Relaxed structures from a DFT study of the reaction Cl* + H* → HCl(g) (recombinative desorption) at an atom of a step's edge and the lower terrace's nearest (Si-Cl and C-H) on otherwise H-covered 4H-SiC(000-1) with bilayer steps

They can include metastable forms and reference structures, such as a clean host or a free molecule. Learned potentials proposed many of the starting structures, and made any amorphous part.

A slab (C80ClH71Si80), relaxed in r2SCAN+rVV10 with the first 96 atoms held:
232
Lattice="12.2996 0 0 0 21.3035 0 0 0 20" pbc="T T F"
H 0 0 6
H 3.075 0 6
H 6.15 0 6
H 9.225 0 6
H 1.537 2.663 6
H 4.612 2.663 6
H 7.687 2.663 6
H 10.762 2.663 6
H 0 5.326 6
H 3.075 5.326 6
H 6.15 5.326 6
H 9.225 5.326 6
H 1.537 7.989 6
H 4.612 7.989 6
H 7.687 7.989 6
H 10.762 7.989 6
H 0 10.652 6
H 3.075 10.652 6
H 6.15 10.652 6
H 9.225 10.652 6
H 1.537 13.315 6
H 4.612 13.315 6
H 7.687 13.315 6
H 10.762 13.315 6
H 0 15.978 6
H 3.075 15.978 6
H 6.15 15.978 6
H 9.225 15.978 6
H 1.537 18.641 6
H 4.612 18.641 6
H 7.687 18.641 6
H 10.762 18.641 6
Si 0 0 7.49
Si 3.075 0 7.49
Si 6.15 0 7.49
Si 9.225 0 7.49
Si 1.537 2.663 7.49
Si 4.612 2.663 7.49
Si 7.687 2.663 7.49
Si 10.762 2.663 7.49
Si 0 5.326 7.49
Si 3.075 5.326 7.49
Si 6.15 5.326 7.49
Si 9.225 5.326 7.49
Si 1.537 7.989 7.49
Si 4.612 7.989 7.49
Si 7.687 7.989 7.49
Si 10.762 7.989 7.49
Si 0 10.652 7.49
Si 3.075 10.652 7.49
Si 6.15 10.652 7.49
Si 9.225 10.652 7.49
Si 1.537 13.315 7.49
Si 4.612 13.315 7.49
Si 7.687 13.315 7.49
Si 10.762 13.315 7.49
Si 0 15.978 7.49
Si 3.075 15.978 7.49
Si 6.15 15.978 7.49
Si 9.225 15.978 7.49
Si 1.537 18.641 7.49
Si 4.612 18.641 7.49
Si 7.687 18.641 7.49
Si 10.762 18.641 7.49
C 0 1.775 8.117
C 3.075 1.775 8.117
C 6.15 1.775 8.117
C 9.225 1.775 8.117
C 1.537 4.438 8.117
C 4.612 4.438 8.117
C 7.687 4.438 8.117
C 10.762 4.438 8.117
C 0 7.101 8.117
C 3.075 7.101 8.117
C 6.15 7.101 8.117
C 9.225 7.101 8.117
C 1.537 9.764 8.117
C 4.612 9.764 8.117
C 7.687 9.764 8.117
C 10.762 9.764 8.117
C 0 12.427 8.117
C 3.075 12.427 8.117
C 6.15 12.427 8.117
C 9.225 12.427 8.117
C 1.537 15.09 8.117
C 4.612 15.09 8.117
C 7.687 15.09 8.117
C 10.762 15.09 8.117
C 0 17.753 8.117
C 3.075 17.753 8.117
C 6.15 17.753 8.117
C 9.225 17.753 8.117
C 1.537 20.416 8.117
C 4.612 20.416 8.117
C 7.687 20.416 8.117
C 10.762 20.416 8.117
Si 0 1.779 10.002
Si 3.075 1.779 10.003
Si 6.15 1.78 10.003
Si 9.225 1.779 10.002
Si 1.537 4.441 9.999
Si 4.611 4.439 9.996
Si 7.689 4.439 9.996
Si 10.762 4.441 9.999
Si 0 7.103 10
Si 3.074 7.101 9.998
Si 6.15 7.091 10.004
Si 9.226 7.101 9.998
Si 1.537 9.761 9.999
Si 4.609 9.757 10.005
Si 7.69 9.757 10.005
Si 10.763 9.761 9.999
Si 0 12.424 9.998
Si 3.074 12.423 9.998
Si 6.15 12.424 9.997
Si 9.225 12.423 9.998
Si 1.537 15.09 10.008
Si 4.612 15.09 10.008
Si 7.687 15.09 10.008
Si 10.762 15.09 10.008
Si 0 17.748 10.014
Si 3.075 17.748 10.014
Si 6.15 17.748 10.014
Si 9.225 17.748 10.014
Si 1.538 20.423 9.986
Si 4.613 20.423 9.986
Si 7.687 20.423 9.986
Si 10.762 20.423 9.986
C 1.537 0.888 10.591
C 4.612 0.889 10.591
C 7.687 0.889 10.591
C 10.763 0.889 10.591
C 0 3.555 10.591
C 3.074 3.554 10.591
C 6.15 3.556 10.591
C 9.225 3.553 10.591
C 1.537 6.216 10.583
C 4.606 6.212 10.574
C 7.694 6.212 10.574
C 10.763 6.216 10.583
C 0 8.875 10.632
C 3.073 8.874 10.632
C 9.226 8.874 10.632
C 1.538 11.534 10.63
C 4.613 11.533 10.628
C 7.686 11.533 10.628
C 10.762 11.534 10.629
C 0 14.196 10.628
C 3.075 14.196 10.628
C 6.15 14.196 10.628
C 9.224 14.195 10.628
C 0 19.537 10.567
C 3.075 19.537 10.567
C 6.15 19.537 10.567
C 9.225 19.537 10.567
C 6.15 8.859 10.664
C 1.537 16.867 10.663
C 4.613 16.867 10.664
C 7.687 16.867 10.664
C 10.762 16.867 10.663
H 1.537 0.883 11.692
H 4.612 0.883 11.692
H 7.687 0.884 11.692
H 10.763 0.883 11.692
H 0 3.558 11.692
H 3.077 3.559 11.692
H 6.15 3.564 11.692
H 9.223 3.558 11.692
H 1.539 6.201 11.682
H 4.602 6.191 11.671
H 7.698 6.191 11.671
H 10.761 6.2 11.682
H 0 19.585 11.661
H 3.075 19.585 11.661
H 6.15 19.585 11.661
H 9.225 19.585 11.661
Si 0 8.873 12.513
Si 3.068 8.87 12.512
Si 6.15 8.915 12.542
Si 9.231 8.87 12.512
Si 1.536 11.522 12.52
Si 4.609 11.529 12.517
Si 7.69 11.529 12.516
Si 10.764 11.522 12.52
Si 0 14.178 12.516
Si 3.074 14.179 12.516
Si 6.15 14.179 12.516
Si 9.225 14.179 12.516
Si 1.537 16.847 12.564
Si 4.612 16.847 12.564
Si 7.687 16.847 12.564
Si 10.762 16.847 12.564
H 0 7.473 13.041
H 3.059 7.473 13.038
H 9.241 7.473 13.038
C 1.536 9.744 13.121
C 4.605 9.749 13.124
C 7.695 9.749 13.124
C 10.763 9.744 13.121
C 0 12.404 13.116
C 3.073 12.404 13.116
C 6.15 12.403 13.115
C 9.227 12.404 13.116
C 1.537 15.055 13.115
C 4.612 15.054 13.115
C 7.688 15.054 13.115
C 10.762 15.055 13.114
C 0 17.605 13.312
C 3.075 17.604 13.312
C 6.15 17.605 13.313
C 9.225 17.605 13.312
H 0 18.696 13.3
H 3.075 18.695 13.299
H 6.149 18.695 13.299
H 9.224 18.695 13.299
Cl 6.15 7.062 13.564
H 1.537 9.743 14.22
H 10.763 9.743 14.22
H 4.6 9.753 14.223
H 7.698 9.754 14.223
H 0 12.41 14.217
H 3.075 12.41 14.217
H 6.15 12.409 14.216
H 9.224 12.41 14.217
H 1.537 15.043 14.215
H 4.612 15.042 14.216
H 7.688 15.042 14.216
H 10.762 15.042 14.215
H 0 17.305 14.369
H 3.074 17.305 14.369
H 6.149 17.306 14.37
H 9.225 17.306 14.369
